Na3PTe4 (I-43m)

The starting structure is a guess, made by putting other elements into another crystal's structure, and relaxing or resizing it with learned potentials.

Method
r2SCAN: meta-GGA DFT (VASP), gave the structure
HSE06: hybrid DFT (VASP), at the r2SCAN geometry
PBEsol: plane-wave DFT (VASP), relaxed for itself
SevenNet-l3i5: machine-learned potential, relaxed for itself

Computing times, on virtual CPUs of a shared Intel Xeon server
Method | k-points | One run
r2SCAN (VASP) | 7×7×7 | not given
r2SCAN (GPAW) | 7×7×7 | 5.2 min on 2 CPUs
PBEsol (VASP) | 7×7×7 | not given
SCAN (GPAW) | 7×7×7 | 3.4 min on 2 CPUs
HLE17 (VASP) | 7×7×7 | not given
HSE06 (VASP) | 6×6×6 | not given
TPSSh (VASP) | 4×4×4 | not given
SevenNet-l3i5 | n/a | under 1 s on 1 CPU
One run is the wall time to compute the 8-atom cell from scratch, at fixed geometry with those k-points, plus any analysis of its bands, orbitals and charges, which differs between methods. HSE06 (VASP) takes its exact exchange from every second k-point along each axis.

Spin-orbit coupling is left out of the properties listed below, though the crystal holds Te. The formation energy's elemental references include orthorhombic P.

Structure
The crystal is cubic, I-43m (No. 217), with a = 7.884 Å. Its sites are Na 6b (0, 0, 1/2); P 2a (0, 0, 0); Te 8c (0.319, 0.319, 0.319).

Properties
Property | Method and value
Band gap (eV) | r2SCAN gives 0.04, HSE06 gives 0.47, PBEsol gives 0.00
Formation energy (eV/atom) | r2SCAN gives −0.623, PBEsol gives −0.465, SevenNet-l3i5 gives −0.553
Volume per atom (Å³) | r2SCAN gives 30.63, PBEsol gives 29.09, SevenNet-l3i5 gives 30.75
Bulk modulus (GPa) | PBEsol gives 19, SevenNet-l3i5 gives 17
Shear modulus (GPa) | PBEsol gives 6, SevenNet-l3i5 gives 3
Debye temperature from elasticity (K) | PBEsol gives 131, SevenNet-l3i5 gives 90
Highest TO phonon at Γ (cm⁻¹) | PBEsol gives 326, SevenNet-l3i5 gives 324

The r2SCAN gap is so narrow that the bands may be crossed or inverted.

Stability
At 0 K, PBEsol finds no imaginary vibration at the zone centre.